Relaxed surfaces of TiTaP2 (R-3m)

Miller indices refer to the conventional cell with roughly a = 3.4 Å, c = 40.2 Å. A slab's termination, or an adsorbate's site, needn't be the most stable one. Unless it was free, the lattice is the bulk crystal's, which may come from another functional.

A (0001) slab (4 P, 2 Ta and 2 Ti atoms), relaxed in r2SCAN:
8
Lattice="3.4639 0 0 -1.732 2.9998 0 0 0 26.1291" pbc="T T F"
P 0 0 7.362
Ta 1.732 1 8.75
P 0 0 10.459
Ti 1.732 1 11.968
Ti 0 2 14.161
P 0 0 15.67
Ta 0 2 17.379
P 0 0 18.767
